Relaxed point defects in LaCu4Al (Cmmm)

Each is one defect in a periodic cell, named by the atoms that it adds and removes. Nearby atoms may have rearranged, and its site needn't be the most stable one. Unless it was free, the lattice is the bulk crystal's, which may come from another functional.

One interstitial H atom (Al2Cu8HLa2), relaxed in r2SCAN with the lattice free:
13
Lattice="-5.2564 0.0031 0 7.8873 -4.4602 -4.1803 7.8873 -4.4602 4.1803" pbc="T T T"
La 2.677 -4.409 -4.09
Cu 6.594 -6.62 -2.001
Cu 9.183 -6.601 -2.001
Al 5.29 -4.433 -2.001
Cu -1.282 -2.202 -2.001
Cu 1.389 -2.24 -2.001
Cu 7.967 -7.381 0.122
Cu 5.304 -5.882 0.101
La 2.677 -4.409 0.087
Cu 0.08 -2.921 0.056
Cu -2.583 -1.421 0.077
Al 5.317 -4.415 2.179
H 3.597 -3.846 2.179
